Relaxed crystal structures

SrCu3O4 (Cmmm), relaxed in r2SCAN+rVV10:
{"group": "Cmmm", "cell": {"a": 10.901, "b": 5.46, "c": 3.501}, "sites": [["Sr", "2d", 0, 0, 0.5], ["Cu", "2b", 0.5, 0, 0], ["Cu", "4g", 0.249, 0, 0], ["O", "8p", 0.1261, 0.2526, 0]]}

KCu3O4 (P4/mmm), relaxed in r2SCAN+rVV10:
{"group": "P4/mmm", "cell": {"a": 5.425, "c": 3.743}, "sites": [["K", "1b", 0, 0, 0.5], ["Cu", "1c", 0.5, 0.5, 0], ["Cu", "2f", 0, 0.5, 0], ["O", "4j", 0.2652, 0.2652, 0]]}

CsCu3O4 (P4/mmm), relaxed in r2SCAN+rVV10:
{"group": "P4/mmm", "cell": {"a": 5.431, "c": 4.735}, "sites": [["Cs", "1b", 0, 0, 0.5], ["Cu", "1c", 0.5, 0.5, 0], ["Cu", "2f", 0, 0.5, 0], ["O", "4j", 0.2661, 0.2661, 0]]}

SrCu3O4 (P4/mmm), relaxed in r2SCAN+rVV10:
{"group": "P4/mmm", "cell": {"a": 5.452, "c": 3.503}, "sites": [["Sr", "1b", 0, 0, 0.5], ["Cu", "1c", 0.5, 0.5, 0], ["Cu", "2f", 0, 0.5, 0], ["O", "4j", 0.251, 0.251, 0]]}

CaCu3O4 (Cmmm), relaxed in r2SCAN+rVV10:
{"group": "Cmmm", "cell": {"a": 10.809, "b": 5.411, "c": 3.225}, "sites": [["Ca", "2d", 0, 0, 0.5], ["Cu", "2b", 0.5, 0, 0], ["Cu", "4g", 0.2506, 0, 0], ["O", "8p", 0.1237, 0.2467, 0]]}

Bi3O4Cl (C2/c), relaxed in r2SCAN+rVV10:
{"group": "I2/a", "cell": {"a": 5.676, "b": 5.647, "c": 18.488, "beta": 91.22}, "sites": [["Bi", "4e", 0.25, 0.2111, 0], ["Bi", "8f", 0.7138, 0.2902, 0.1465], ["O", "8f", 0.5775, 0.064, 0.0662], ["O", "8f", 0.9889, 0.462, 0.0925], ["Cl", "4d", 0.25, 0.25, 0.25]]}

Bi3O4Cl (C2/c), relaxed in r2SCAN:
{"group": "I2/a", "cell": {"a": 5.73, "b": 5.692, "c": 18.733, "beta": 91.44}, "sites": [["Bi", "4e", 0.25, 0.204, 0], ["Bi", "8f", 0.7091, 0.2949, 0.1455], ["O", "8f", 0.5819, 0.0688, 0.0648], ["O", "8f", 0.9846, 0.461, 0.0927], ["Cl", "4d", 0.25, 0.25, 0.25]]}

LiCu3O4 (C2/m), relaxed in r2SCAN+rVV10:
{"group": "C2/m", "cell": {"a": 7.795, "b": 7.725, "c": 3.209, "beta": 127.93}, "sites": [["Li", "2a", 0, 0, 0], ["Cu", "2b", 0, 0.5, 0], ["Cu", "4e", 0.25, 0.25, 0], ["O", "4g", 0, 0.2646, 0], ["O", "4i", 0.236, 0, -0.1314]]}

Al3O4Cl (R-3), relaxed in r2SCAN+rVV10:
{"group": "R-3", "cell": {"a": 5.006, "c": 37.663}, "sites": [["Al", "6c", 0, 0, 0.0799], ["Al", "6c", 0, 0, 0.2891], ["Al", "6c", 0, 0, 0.3776], ["O", "6c", 0, 0, 0.3333], ["O", "18f", 0.3316, 0, 0.0614], ["Cl", "6c", 0, 0, 0.135]]}
